Relaxed structures from a DFT study of the reaction O-H* + AlEt3 → O-AlEt2* + C2H6 (first ligand exchange) on amorphous Ta2O5 with 4.7 OH per nm²

They can include metastable forms and reference structures, such as a clean host or a free molecule. Learned potentials proposed many of the starting structures, and made any amorphous part.

A slab (AlC6H27O66Ta24), relaxed in r2SCAN+rVV10 with the first 49 atoms held:
124
Lattice="11.1278 0 0 -0.443 11.4116 0 0 0 30" pbc="T T F"
H 3.724 9.519 6
H 2.882 7.387 6.176
O 2.842 9.295 6.318
O 2.924 6.495 6.567
H 0.595 9.244 6.573
H 1.854 0.684 7.546
O 0.745 9.534 7.479
H 6.773 5.905 7.679
O 9.882 7.999 7.74
O 7.698 6.181 7.752
O 4.599 10.291 7.785
O 2.536 0.328 8.125
O 4.84 5.154 8.054
Ta 2.679 9.712 8.248
Ta 3.183 6.081 8.387
O 7.596 0.341 8.471
O 9.711 10.951 8.577
H 5.228 4.593 8.747
O 1.61 5.16 8.701
O 10.525 2.332 8.774
O 10.202 5.142 8.752
Ta 9.133 6.652 8.841
O 3.209 7.957 8.753
Ta 5.841 0.005 9.033
O 1.934 2.64 8.963
Ta 10.502 9.309 9.037
O 4.866 1.625 9.154
Ta 9.224 1.087 9.33
Ta 0.371 3.85 9.551
O 7.918 2.576 9.663
O 1.227 9.525 9.707
Ta 3.028 1.444 9.814
O 8.508 8.423 9.819
O 3.427 10.754 9.916
O -0.254 7.551 10.129
O 3.652 5.793 10.381
O 8.093 5.995 10.474
O 5.946 4.169 10.618
O 5.814 10.594 10.649
Ta 7.89 4.029 10.814
O 9.86 3.814 10.904
O 9.649 0.663 11.041
O 5.704 8.032 10.97
O 10.435 9.963 11.014
O 1.763 1.004 11.234
O 3.557 2.826 11.165
O 1.224 3.877 11.188
Ta 7.494 7.897 11.373
O 2.809 8.551 11.393
Ta 4.325 4.608 11.55
Ta 0.798 8.428 11.554
Ta 4.368 9.527 11.574
Ta -0.226 11.406 12.232
O 1.238 6.764 12.424
O 7.708 9.391 12.481
O 3.76 11.173 12.517
O -0.044 2.034 12.558
O 8.004 3.517 12.591
Ta 1.953 2.709 12.714
O 10.221 8.084 12.727
O 0.989 9.987 12.72
O 5.381 5.503 12.873
Ta 10.03 3.586 12.994
O 2.927 4.583 12.959
O 9.981 5.423 12.989
O 7.714 6.809 12.985
O 4.876 9.013 13.325
O 3.572 2.25 13.655
O 9.665 11.109 13.688
O 1.606 0.866 13.778
O 0.8 3.917 13.852
Ta 1.732 5.816 14.021
Ta 3.451 0.348 14.087
Ta 9.652 7.003 14.095
O 3.077 7.142 14.218
Ta 8.174 10.137 14.195
Ta 6.51 5.927 14.307
O 6.633 11.21 14.271
O 9.401 3.164 14.764
O 0.151 6.635 14.927
O 2.875 9.998 14.944
Ta 4.059 8.53 15.02
O 8.666 8.468 14.973
O 8.339 5.66 15.141
O 5.692 7.241 15.212
O 6.284 4.281 15.278
O 4.775 0.747 15.474
O 2.376 5.336 15.836
Ta 8 3.742 15.888
Ta 6.483 0.298 16.104
O 7.335 1.991 16.189
O 5.328 9.665 16.186
O 7.966 10.731 16.198
H 1.876 4.787 16.447
H 3.067 6.779 16.597
O 3.453 7.68 16.76
H 5.639 9.179 16.974
H 8.339 10.263 16.95
H 1.224 9.454 17.443
H 6.478 6.502 17.517
O 8.557 4.193 17.613
O 6.299 0.156 17.985
H 3.421 10.557 18.041
H 1.139 6.425 18.136
H 8.278 4.914 18.19
C 1.426 9.893 18.425
H 1.01 10.907 18.417
H 6.412 8.861 18.489
C 6.461 6.709 18.591
Al 3.759 8.066 18.581
H 5.356 10.981 18.56
C 2.931 9.87 18.746
C 5.77 8.052 18.879
H 3.45 5.59 18.991
H 7.5 6.693 18.954
H 5.931 5.883 19.072
C 1.42 6.295 19.188
H 0.853 9.316 19.155
C 2.931 6.465 19.411
H 1.048 5.313 19.502
H 0.851 7.042 19.746
H 3.093 10.312 19.739
H 5.817 8.24 19.964
H 3.142 6.415 20.487

A slab (AlC6H27O66Ta24), relaxed in r2SCAN+rVV10 with the first 49 atoms held:
124
Lattice="11.1278 0 0 -0.443 11.4116 0 0 0 30" pbc="T T F"
H 3.724 9.519 6
H 2.882 7.387 6.176
O 2.842 9.295 6.318
O 2.924 6.495 6.567
H 0.595 9.244 6.573
H 1.854 0.684 7.546
O 0.745 9.534 7.479
H 6.773 5.905 7.679
O 9.882 7.999 7.74
O 7.698 6.181 7.752
O 4.599 10.291 7.785
O 2.536 0.328 8.125
O 4.84 5.154 8.054
Ta 2.679 9.712 8.248
Ta 3.183 6.081 8.387
O 7.596 0.341 8.471
O 9.711 10.951 8.577
H 5.228 4.593 8.747
O 1.61 5.16 8.701
O 10.525 2.332 8.774
O 10.202 5.142 8.752
Ta 9.133 6.652 8.841
O 3.209 7.957 8.753
Ta 5.841 0.005 9.033
O 1.934 2.64 8.963
Ta 10.502 9.309 9.037
O 4.866 1.625 9.154
Ta 9.224 1.087 9.33
Ta 0.371 3.85 9.551
O 7.918 2.576 9.663
O 1.227 9.525 9.707
Ta 3.028 1.444 9.814
O 8.508 8.423 9.819
O 3.427 10.754 9.916
O -0.254 7.551 10.129
O 3.652 5.793 10.381
O 8.093 5.995 10.474
O 5.946 4.169 10.618
O 5.814 10.594 10.649
Ta 7.89 4.029 10.814
O 9.86 3.814 10.904
O 9.649 0.663 11.041
O 5.704 8.032 10.97
O 10.435 9.963 11.014
O 1.763 1.004 11.234
O 3.557 2.826 11.165
O 1.224 3.877 11.188
Ta 7.494 7.897 11.373
O 2.809 8.551 11.393
Ta 4.324 4.607 11.548
Ta 0.799 8.424 11.554
Ta 4.366 9.528 11.575
Ta -0.221 11.405 12.229
O 1.243 6.76 12.419
O 7.703 9.391 12.483
O 3.761 11.181 12.519
O -0.042 2.034 12.565
O 8.003 3.519 12.592
Ta 1.952 2.714 12.717
O 10.223 8.082 12.724
O 0.989 9.985 12.721
O 5.386 5.495 12.869
Ta 10.025 3.584 13
O 2.924 4.593 12.955
O 9.989 5.419 12.992
O 7.725 6.804 12.978
O 4.858 9.019 13.329
O 3.577 2.264 13.664
O 9.673 11.11 13.689
O 1.62 0.869 13.779
O 0.803 3.914 13.861
Ta 1.725 5.819 14.025
Ta 3.467 0.364 14.092
Ta 9.65 7.005 14.095
Ta 8.177 10.146 14.19
Ta 6.518 5.925 14.296
O 3.026 7.184 14.258
O 6.657 11.243 14.275
O 9.394 3.173 14.771
O 0.147 6.633 14.93
Ta 4.058 8.545 15.035
O 8.669 8.474 14.969
O 2.885 10.022 14.979
O 8.344 5.665 15.138
O 5.697 7.262 15.151
O 6.288 4.285 15.284
O 4.795 0.758 15.482
O 2.404 5.318 15.82
Ta 8 3.756 15.907
Ta 6.499 0.309 16.121
O 7.352 2.003 16.224
O 5.359 9.666 16.175
O 7.973 10.727 16.201
H 2.01 4.649 16.385
H 3.138 6.762 16.617
O 3.588 7.626 16.802
H 5.85 9.101 16.806
H 8.339 10.248 16.951
H 4.467 4.575 17.483
H 6.592 6.458 17.523
H 7.1 8.1 17.468
O 8.565 4.237 17.624
O 6.313 0.139 17.991
C 6.509 7.403 18.082
H 8.313 4.981 18.182
Al 4.519 7.561 18.454
C 4.569 4.59 18.574
H 3.755 9.998 18.574
H 5.404 10.936 18.573
H 5.644 4.566 18.787
H 4.161 3.644 18.947
H 2.816 5.759 19.065
C 3.906 5.827 19.2
H 8.279 6.992 19.361
C 7.216 7.256 19.441
C 3.961 9.248 19.353
H 1.857 8.73 19.61
H 7.178 8.186 20.015
H 4.768 9.654 19.983
H 6.736 6.492 20.061
C 2.694 9.099 20.21
H 4.044 5.799 20.288
H 2.372 10.037 20.671
H 2.844 8.376 21.015

A slab (AlC6H27O66Ta24), relaxed in r2SCAN+rVV10 with the first 49 atoms held:
124
Lattice="11.1278 0 0 -0.443 11.4116 0 0 0 30" pbc="T T F"
H 3.724 9.519 6
H 2.882 7.387 6.176
O 2.842 9.295 6.318
O 2.924 6.495 6.567
H 0.595 9.244 6.573
H 1.854 0.684 7.546
O 0.745 9.534 7.479
H 6.773 5.905 7.679
O 9.882 7.999 7.74
O 7.698 6.181 7.752
O 4.599 10.291 7.785
O 2.536 0.328 8.125
O 4.84 5.154 8.054
Ta 2.679 9.712 8.248
Ta 3.183 6.081 8.387
O 7.596 0.341 8.471
O 9.711 10.951 8.577
H 5.228 4.593 8.747
O 1.61 5.16 8.701
O 10.525 2.332 8.774
O 10.202 5.142 8.752
Ta 9.133 6.652 8.841
O 3.209 7.957 8.753
Ta 5.841 0.005 9.033
O 1.934 2.64 8.963
Ta 10.502 9.309 9.037
O 4.866 1.625 9.154
Ta 9.224 1.087 9.33
Ta 0.371 3.85 9.551
O 7.918 2.576 9.663
O 1.227 9.525 9.707
Ta 3.028 1.444 9.814
O 8.508 8.423 9.819
O 3.427 10.754 9.916
O -0.254 7.551 10.129
O 3.652 5.793 10.381
O 8.093 5.995 10.474
O 5.946 4.169 10.618
O 5.814 10.594 10.649
Ta 7.89 4.029 10.814
O 9.86 3.814 10.904
O 9.649 0.663 11.041
O 5.704 8.032 10.97
O 10.435 9.963 11.014
O 1.763 1.004 11.234
O 3.557 2.826 11.165
O 1.224 3.877 11.188
Ta 7.494 7.897 11.373
O 2.809 8.551 11.393
Ta 0.8 8.43 11.547
Ta 4.331 4.612 11.552
Ta 4.371 9.52 11.584
Ta -0.22 11.404 12.23
O 1.221 6.753 12.392
O 7.703 9.404 12.467
O 3.767 11.178 12.522
O -0.039 2.03 12.561
O 8.007 3.497 12.58
Ta 1.955 2.708 12.711
O 10.204 8.087 12.715
O 0.987 9.981 12.726
O 5.375 5.504 12.892
Ta 10.035 3.591 12.978
O 2.924 4.578 12.951
O 9.946 5.427 12.989
O 7.682 6.822 13.001
O 4.845 8.994 13.334
O 3.582 2.263 13.662
O 9.679 11.114 13.69
O 1.624 0.867 13.775
O 0.795 3.924 13.839
Ta 1.735 5.826 13.991
Ta 3.472 0.366 14.09
Ta 9.638 7.015 14.089
O 3.09 7.13 14.164
Ta 8.173 10.156 14.177
Ta 6.483 5.94 14.342
O 6.663 11.26 14.265
O 9.395 3.17 14.748
O 0.151 6.641 14.889
O 8.63 8.476 14.955
O 2.891 10.024 14.974
Ta 4.021 8.521 15.051
O 8.328 5.678 15.155
O 6.292 4.28 15.272
O 5.625 7.207 15.303
O 4.804 0.761 15.48
O 2.367 5.34 15.816
Ta 8.027 3.755 15.891
Ta 6.507 0.328 16.118
O 5.365 9.654 16.14
O 7.97 10.736 16.195
O 7.364 2.02 16.258
H 1.884 4.768 16.418
H 2.934 6.775 16.529
H 0.306 8.901 16.542
O 3.177 7.729 16.702
H 5.956 9.091 16.655
H 8.423 10.325 16.938
H 10.799 6.589 17.435
H 9.431 7.703 17.518
O 8.633 4.251 17.591
C 0.301 8.67 17.617
H 8.96 5.097 17.914
C 10.448 7.518 17.898
O 6.259 0.129 17.975
H 3.278 10.615 17.983
H -0.065 9.583 18.108
Al 2.178 8.304 18.227
H 5.16 10.986 18.433
H 4.327 6.05 18.699
C 3.255 9.882 18.801
H 1.801 5.854 18.94
H 4.28 9.493 18.93
H 10.365 7.327 18.972
C 2.352 6.698 19.383
C 3.806 6.274 19.636
H 1.755 10.92 19.991
H 4.372 7.071 20.127
C 2.777 10.548 20.097
H 3.896 5.385 20.268
H 1.852 6.87 20.345
H 3.391 11.397 20.414
H 2.767 9.834 20.925

A slab (AlC6H27O66Ta24), relaxed in r2SCAN+rVV10 with the first 49 atoms held:
124
Lattice="11.1278 0 0 -0.443 11.4116 0 0 0 30" pbc="T T F"
H 3.724 9.519 6
H 2.882 7.387 6.176
O 2.842 9.295 6.318
O 2.924 6.495 6.567
H 0.595 9.244 6.573
H 1.854 0.684 7.546
O 0.745 9.534 7.479
H 6.773 5.905 7.679
O 9.882 7.999 7.74
O 7.698 6.181 7.752
O 4.599 10.292 7.785
O 2.536 0.328 8.125
O 4.84 5.154 8.054
Ta 2.679 9.712 8.248
Ta 3.183 6.081 8.387
O 7.596 0.341 8.471
O 9.711 10.951 8.577
H 5.228 4.592 8.747
O 1.61 5.16 8.701
O 10.525 2.332 8.774
O 10.202 5.142 8.752
Ta 9.133 6.652 8.841
O 3.209 7.957 8.753
Ta 5.841 0.005 9.033
O 1.934 2.64 8.963
Ta 10.502 9.309 9.037
O 4.866 1.625 9.154
Ta 9.224 1.087 9.33
Ta 0.372 3.85 9.551
O 7.918 2.576 9.663
O 1.227 9.526 9.707
Ta 3.028 1.444 9.814
O 8.508 8.423 9.819
O 3.427 10.754 9.916
O -0.254 7.551 10.128
O 3.652 5.792 10.381
O 8.093 5.994 10.474
O 5.946 4.169 10.618
O 5.814 10.594 10.649
Ta 7.89 4.029 10.814
O 9.86 3.814 10.904
O 9.649 0.663 11.041
O 5.704 8.032 10.97
O 10.435 9.963 11.014
O 1.763 1.004 11.234
O 3.557 2.826 11.165
O 1.224 3.877 11.188
Ta 7.494 7.897 11.373
O 2.809 8.551 11.393
Ta 0.815 8.455 11.538
Ta 4.33 4.613 11.552
Ta 4.374 9.517 11.628
Ta 0.233 0.01 12.214
O 1.272 6.762 12.414
O -0.054 2.038 12.55
O 7.728 9.4 12.467
O 8.005 3.522 12.589
O 3.746 11.169 12.562
Ta 1.958 2.704 12.714
O 10.262 8.093 12.749
O 1.006 9.995 12.707
O 5.382 5.524 12.875
Ta 10.034 3.595 12.982
O 2.932 4.589 12.964
O 9.979 5.439 12.978
O 7.719 6.828 13
O 4.798 8.94 13.351
O 1.606 0.876 13.741
O 3.573 2.264 13.667
O 9.728 11.104 13.697
O 0.787 3.923 13.825
Ta 1.703 5.821 13.978
Ta 3.445 0.361 14.13
Ta 9.654 7.008 14.095
Ta 8.223 10.153 14.165
O 6.755 11.308 14.227
Ta 6.51 5.931 14.319
O 3.038 7.083 14.387
O 9.403 3.193 14.761
O 0.161 6.611 14.933
O 8.667 8.472 14.974
O 2.912 10.018 14.989
O 6.299 4.267 15.233
O 8.347 5.677 15.151
Ta 4.032 8.506 15.175
O 5.648 7.173 15.299
O 4.883 0.741 15.418
O 2.316 5.018 15.832
Ta 8.022 3.762 15.901
H 3.251 5.193 16.005
O 5.533 9.65 16.036
Ta 6.57 0.322 16.066
H 2.925 2.071 16.055
H 0.393 2.46 16.114
O 7.372 2.019 16.247
O 8.055 10.768 16.169
H 2.001 0.572 16.419
H 6.147 9.062 16.492
C 2.253 1.588 16.774
O 3.473 8.011 16.919
H 8.473 10.347 16.924
C 1.024 2.47 17.012
H 10.492 5.578 17.119
H 4.628 3.575 17.262
H 4.717 5.334 17.337
H 0.81 7.527 17.346
Al 1.581 4.334 17.441
H 2.867 7.45 17.408
O 8.427 4.253 17.648
H 2.856 1.451 17.676
H 0.407 2.033 17.808
O 6.325 0.084 17.941
C 4.54 4.431 17.939
C 0.088 5.57 17.944
H 9.189 4.772 17.966
C 0.466 7.021 18.253
H 5.44 10.798 18.429
H 5.387 4.374 18.633
C 3.174 4.477 18.64
H 10.764 7.622 18.643
H 10.735 5.12 18.829
H 1.265 7.078 19
H 3.131 5.373 19.274
H 3.117 3.641 19.35

A slab (H12O66Ta24), relaxed in r2SCAN+rVV10 with the first 49 atoms held:
102
Lattice="11.1278 0 0 -0.443 11.4116 0 0 0 30" pbc="T T F"
H 3.724 9.519 6
H 2.882 7.387 6.176
O 2.842 9.295 6.318
O 2.924 6.495 6.567
H 0.595 9.244 6.573
H 1.854 0.684 7.546
O 0.745 9.534 7.479
H 6.773 5.905 7.679
O 9.882 7.999 7.74
O 7.698 6.181 7.752
O 4.599 10.292 7.785
O 2.536 0.328 8.125
O 4.84 5.154 8.054
Ta 2.679 9.712 8.248
Ta 3.183 6.081 8.387
O 7.596 0.341 8.471
O 9.711 10.951 8.577
H 5.228 4.592 8.747
O 1.61 5.16 8.701
O 10.525 2.332 8.774
O 10.202 5.142 8.752
Ta 9.133 6.652 8.841
O 3.209 7.957 8.753
Ta 5.841 0.005 9.033
O 1.934 2.64 8.963
Ta 10.502 9.309 9.037
O 4.866 1.625 9.154
Ta 9.224 1.087 9.33
Ta 0.372 3.85 9.551
O 7.918 2.576 9.663
O 1.227 9.526 9.707
Ta 3.028 1.444 9.814
O 8.508 8.423 9.819
O 3.427 10.754 9.916
O -0.254 7.551 10.128
O 3.652 5.792 10.381
O 8.093 5.994 10.474
O 5.946 4.169 10.618
O 5.814 10.594 10.649
Ta 7.89 4.029 10.814
O 9.86 3.814 10.904
O 9.649 0.663 11.041
O 5.704 8.032 10.97
O 10.435 9.963 11.014
O 1.763 1.004 11.234
O 3.557 2.826 11.165
O 1.224 3.877 11.188
Ta 7.494 7.897 11.373
O 2.809 8.551 11.393
Ta 0.818 8.413 11.546
Ta 4.325 4.611 11.552
Ta 4.375 9.521 11.608
Ta -0.199 11.397 12.215
O 1.226 6.729 12.374
O 7.715 9.406 12.468
O 3.77 11.225 12.507
O -0.047 2.025 12.563
O 8.003 3.507 12.583
Ta 1.942 2.722 12.715
O 10.234 8.098 12.743
O 1.003 9.979 12.717
O 2.917 4.612 12.947
O 5.38 5.503 12.893
Ta 10.039 3.592 12.971
O 9.944 5.436 12.996
O 7.704 6.833 13.007
O 4.829 9.023 13.34
O 3.556 2.318 13.715
O 9.713 11.102 13.696
O 1.638 0.875 13.758
O 0.775 3.931 13.813
Ta 1.74 5.848 14.023
Ta 3.489 0.396 14.08
Ta 9.659 7.013 14.094
O 2.975 7.274 14.197
Ta 8.205 10.158 14.163
Ta 6.488 5.96 14.328
O 6.728 11.322 14.25
O 9.387 3.186 14.746
O 0.163 6.623 14.943
O 8.662 8.484 14.972
O 2.9 10.112 15.032
Ta 3.982 8.562 15.132
O 8.335 5.696 15.17
O 5.631 7.249 15.243
O 6.287 4.31 15.297
O 4.854 0.815 15.454
O 2.468 5.176 15.716
H 3.05 4.421 15.834
Ta 8.032 3.782 15.891
Ta 6.544 0.356 16.076
O 5.436 9.708 16.108
O 8.013 10.757 16.178
O 7.378 2.05 16.284
H 6.087 9.108 16.489
H 3.062 6.901 16.813
O 3.387 7.815 16.781
H 8.422 10.321 16.93
O 8.599 4.261 17.621
H 9.076 5.051 17.883
O 6.338 0.142 17.967
H 5.458 10.832 18.424

A slab (AlC4H21O66Ta24), relaxed in r2SCAN+rVV10 with the first 49 atoms held:
116
Lattice="11.1278 0 0 -0.443 11.4116 0 0 0 30" pbc="T T F"
H 3.724 9.519 6
H 2.882 7.387 6.176
O 2.842 9.295 6.318
O 2.924 6.495 6.567
H 0.595 9.244 6.573
H 1.854 0.684 7.546
O 0.745 9.534 7.479
H 6.773 5.905 7.679
O 9.882 7.999 7.74
O 7.698 6.181 7.752
O 4.599 10.291 7.785
O 2.536 0.328 8.125
O 4.84 5.154 8.054
Ta 2.679 9.712 8.248
Ta 3.183 6.081 8.387
O 7.596 0.341 8.471
O 9.711 10.951 8.577
H 5.228 4.593 8.747
O 1.61 5.16 8.701
O 10.525 2.332 8.774
O 10.202 5.142 8.752
Ta 9.133 6.652 8.841
O 3.209 7.957 8.753
Ta 5.841 0.005 9.033
O 1.934 2.64 8.963
Ta 10.502 9.309 9.037
O 4.866 1.625 9.154
Ta 9.224 1.087 9.33
Ta 0.371 3.85 9.551
O 7.918 2.576 9.663
O 1.227 9.525 9.707
Ta 3.028 1.444 9.814
O 8.508 8.423 9.819
O 3.427 10.754 9.916
O -0.254 7.551 10.129
O 3.652 5.793 10.381
O 8.093 5.995 10.474
O 5.946 4.169 10.618
O 5.814 10.594 10.649
Ta 7.89 4.029 10.814
O 9.86 3.814 10.904
O 9.649 0.663 11.041
O 5.704 8.032 10.97
O 10.435 9.963 11.014
O 1.763 1.004 11.234
O 3.557 2.826 11.165
O 1.224 3.877 11.188
Ta 7.494 7.897 11.373
O 2.809 8.551 11.393
Ta 4.333 4.61 11.547
Ta 0.823 8.458 11.524
Ta 4.386 9.518 11.631
Ta 0.227 0.005 12.22
O 1.226 6.708 12.311
O 7.728 9.397 12.469
O 3.751 11.22 12.506
O -0.058 2.033 12.553
O 8.009 3.521 12.59
Ta 1.945 2.703 12.717
O 1.009 9.999 12.706
O 10.276 8.094 12.753
O 5.392 5.511 12.874
Ta 10.04 3.597 12.981
O 2.936 4.593 12.962
O 9.982 5.438 12.984
O 7.732 6.831 12.998
O 4.838 9.034 13.353
O 3.52 2.285 13.726
O 9.7 11.106 13.693
O 1.592 0.867 13.756
O 0.794 3.923 13.831
Ta 1.723 5.871 13.902
Ta 3.439 0.334 14.086
Ta 9.676 7.01 14.098
O 2.981 7.222 14.175
Ta 8.207 10.143 14.176
O 6.687 11.269 14.224
Ta 6.505 5.96 14.315
O 9.393 3.183 14.759
O 0.194 6.617 14.924
O 8.687 8.475 14.97
O 2.855 10.05 15.001
O 8.349 5.678 15.148
O 5.64 7.249 15.217
Ta 3.982 8.509 15.185
O 6.28 4.316 15.275
O 4.794 0.788 15.433
H 2.897 4.318 15.753
O 2.479 5.188 15.774
Ta 8.011 3.766 15.883
Ta 6.5 0.321 16.026
O 7.318 2.024 16.2
O 5.351 9.742 16.2
O 8.012 10.758 16.154
H 4.391 3.329 16.799
O 3.416 7.747 16.756
H 8.307 10.228 16.898
H 5.492 9.426 17.101
Al 2.882 6.133 17.344
H 0.113 4.638 17.494
O 8.481 4.192 17.638
H 5.324 5.47 17.744
H 0.57 7.099 17.758
O 6.42 0.083 17.949
C 4.302 3.569 17.865
H 9.293 4.56 18.016
C 4.369 5.083 18.124
H 3.364 3.131 18.22
C 1.171 6.359 18.301
H 5.109 3.014 18.359
C 0.362 5.071 18.47
H 6.8 0.725 18.554
H 0.913 4.3 19.017
H 10.563 5.236 19.045
H 4.406 5.259 19.206
H 1.359 6.802 19.286

A slab (AlC4H21O66Ta24), relaxed in r2SCAN+rVV10 with the first 49 atoms held:
116
Lattice="11.1278 0 0 -0.443 11.4116 0 0 0 30" pbc="T T F"
H 3.724 9.519 6
H 2.882 7.387 6.176
O 2.842 9.295 6.318
O 2.924 6.495 6.567
H 0.595 9.244 6.573
H 1.854 0.684 7.546
O 0.745 9.534 7.479
H 6.773 5.905 7.679
O 9.882 7.999 7.74
O 7.698 6.181 7.752
O 4.599 10.291 7.785
O 2.536 0.328 8.125
O 4.84 5.154 8.054
Ta 2.679 9.712 8.248
Ta 3.183 6.081 8.387
O 7.596 0.341 8.471
O 9.711 10.951 8.577
H 5.228 4.593 8.747
O 1.61 5.16 8.701
O 10.525 2.332 8.774
O 10.202 5.142 8.752
Ta 9.133 6.652 8.841
O 3.209 7.957 8.753
Ta 5.841 0.005 9.033
O 1.934 2.64 8.963
Ta 10.502 9.309 9.037
O 4.866 1.625 9.154
Ta 9.224 1.087 9.33
Ta 0.371 3.85 9.551
O 7.918 2.576 9.663
O 1.227 9.525 9.707
Ta 3.028 1.444 9.814
O 8.508 8.423 9.819
O 3.427 10.754 9.916
O -0.254 7.551 10.129
O 3.652 5.793 10.381
O 8.093 5.995 10.474
O 5.946 4.169 10.618
O 5.814 10.594 10.649
Ta 7.89 4.029 10.814
O 9.86 3.814 10.904
O 9.649 0.663 11.041
O 5.704 8.032 10.97
O 10.435 9.963 11.014
O 1.763 1.004 11.234
O 3.557 2.826 11.165
O 1.224 3.877 11.188
Ta 7.494 7.897 11.373
O 2.809 8.551 11.393
Ta 4.334 4.609 11.546
Ta 0.824 8.457 11.521
Ta 4.385 9.52 11.635
Ta 0.23 0.001 12.221
O 1.22 6.702 12.292
O 7.724 9.399 12.472
O 3.755 11.227 12.508
O -0.057 2.028 12.555
O 8.005 3.513 12.584
Ta 1.944 2.704 12.718
O 10.271 8.091 12.748
O 1.006 9.994 12.709
O 5.392 5.5 12.884
Ta 10.039 3.594 12.976
O 2.935 4.595 12.956
O 9.963 5.436 12.986
O 7.722 6.833 13.005
O 4.834 9.037 13.357
O 3.521 2.297 13.733
O 9.704 11.102 13.695
O 1.603 0.867 13.753
O 0.788 3.927 13.819
Ta 1.725 5.875 13.888
Ta 3.452 0.347 14.09
Ta 9.673 7.01 14.095
O 2.97 7.243 14.153
Ta 8.207 10.145 14.177
O 6.701 11.291 14.237
Ta 6.499 5.959 14.327
O 9.382 3.172 14.746
O 0.197 6.614 14.909
O 8.688 8.477 14.97
O 2.857 10.065 15.005
O 8.347 5.681 15.161
O 5.616 7.238 15.23
Ta 3.964 8.511 15.193
O 6.288 4.312 15.288
O 4.812 0.801 15.438
H 3.005 4.361 15.702
O 2.502 5.184 15.74
Ta 8.025 3.765 15.892
Ta 6.511 0.325 16.042
O 5.347 9.745 16.2
O 8.014 10.752 16.16
O 7.333 2.035 16.259
O 3.343 7.751 16.743
H 4.377 3.376 16.922
H 8.324 10.226 16.902
H 0.345 8.173 17.103
H 5.506 9.426 17.097
Al 2.76 6.144 17.329
H 0.297 5.663 17.523
O 8.606 4.215 17.618
H 5.188 5.578 17.84
H 9.253 4.869 17.904
O 6.42 0.069 17.961
C 4.245 3.638 17.978
C 0.944 6.33 18.114
C 0.359 7.75 18.111
C 4.239 5.159 18.201
H 3.314 3.17 18.313
H 5.059 3.132 18.512
H 10.462 7.794 18.5
H 6.802 0.699 18.576
H 0.961 8.427 18.722
H 0.93 5.929 19.136
H 4.234 5.362 19.28

A slab (AlC4H21O66Ta24), relaxed in r2SCAN+rVV10 with the first 49 atoms held:
116
Lattice="11.1278 0 0 -0.443 11.4116 0 0 0 30" pbc="T T F"
H 3.724 9.519 6
H 2.882 7.387 6.176
O 2.842 9.295 6.318
O 2.924 6.495 6.567
H 0.595 9.244 6.573
H 1.854 0.684 7.546
O 0.745 9.534 7.479
H 6.773 5.905 7.679
O 9.882 7.999 7.74
O 7.698 6.181 7.752
O 4.599 10.292 7.785
O 2.536 0.328 8.125
O 4.84 5.154 8.054
Ta 2.679 9.712 8.248
Ta 3.183 6.081 8.387
O 7.596 0.341 8.471
O 9.711 10.951 8.577
H 5.228 4.592 8.747
O 1.61 5.16 8.701
O 10.525 2.332 8.774
O 10.202 5.142 8.752
Ta 9.133 6.652 8.841
O 3.209 7.957 8.753
Ta 5.841 0.005 9.033
O 1.934 2.64 8.963
Ta 10.502 9.309 9.037
O 4.866 1.625 9.154
Ta 9.224 1.087 9.33
Ta 0.372 3.85 9.551
O 7.918 2.576 9.663
O 1.227 9.526 9.707
Ta 3.028 1.444 9.814
O 8.508 8.423 9.819
O 3.427 10.754 9.916
O -0.254 7.551 10.128
O 3.652 5.792 10.381
O 8.093 5.994 10.474
O 5.946 4.169 10.618
O 5.814 10.594 10.649
Ta 7.89 4.029 10.814
O 9.86 3.814 10.904
O 9.649 0.663 11.041
O 5.704 8.032 10.97
O 10.435 9.963 11.014
O 1.763 1.004 11.234
O 3.557 2.826 11.165
O 1.224 3.877 11.188
Ta 7.494 7.897 11.373
O 2.809 8.551 11.393
Ta 4.334 4.612 11.549
Ta 0.824 8.458 11.523
Ta 4.387 9.513 11.63
Ta 0.228 0.004 12.221
O 1.223 6.709 12.309
O 7.73 9.405 12.461
O 3.754 11.219 12.511
O -0.054 2.034 12.556
O 8.012 3.522 12.59
Ta 1.948 2.702 12.717
O 1.009 9.998 12.709
O 10.272 8.099 12.751
O 5.389 5.515 12.878
Ta 10.044 3.604 12.979
O 2.938 4.588 12.962
O 9.981 5.445 12.988
O 7.725 6.836 12.999
O 4.822 9.012 13.343
O 3.529 2.283 13.734
O 9.703 11.111 13.696
O 1.603 0.866 13.756
O 0.798 3.924 13.827
Ta 1.723 5.871 13.901
Ta 3.45 0.339 14.088
Ta 9.675 7.02 14.1
O 2.998 7.205 14.163
Ta 8.198 10.156 14.164
O 6.705 11.291 14.231
Ta 6.5 5.966 14.321
O 9.407 3.207 14.763
O 0.196 6.632 14.92
O 8.671 8.483 14.968
O 2.865 10.058 15.03
O 8.347 5.696 15.146
O 5.639 7.247 15.247
Ta 3.963 8.508 15.195
O 6.289 4.323 15.28
O 4.814 0.769 15.443
H 2.879 4.308 15.752
O 2.459 5.178 15.773
Ta 8.026 3.786 15.89
Ta 6.519 0.346 16.056
O 5.417 9.695 16.114
O 7.351 2.036 16.183
O 7.994 10.754 16.17
H 6.066 9.105 16.515
O 3.367 7.734 16.747
H 4.375 3.325 16.779
H 8.399 10.33 16.93
Al 2.864 6.116 17.346
H 0.137 4.554 17.536
O 8.489 4.233 17.636
H 5.319 5.47 17.71
C 4.307 3.564 17.847
H 0.533 7.027 17.794
O 6.343 0.173 17.951
H 9.32 4.509 18.051
C 4.37 5.08 18.103
H 3.375 3.125 18.218
H 5.124 3.012 18.324
C 1.162 6.303 18.327
C 0.392 4.993 18.509
H 5.473 10.888 18.451
H 0.973 4.237 19.043
H 10.599 5.129 19.102
H 4.423 5.255 19.185
H 1.353 6.751 19.311
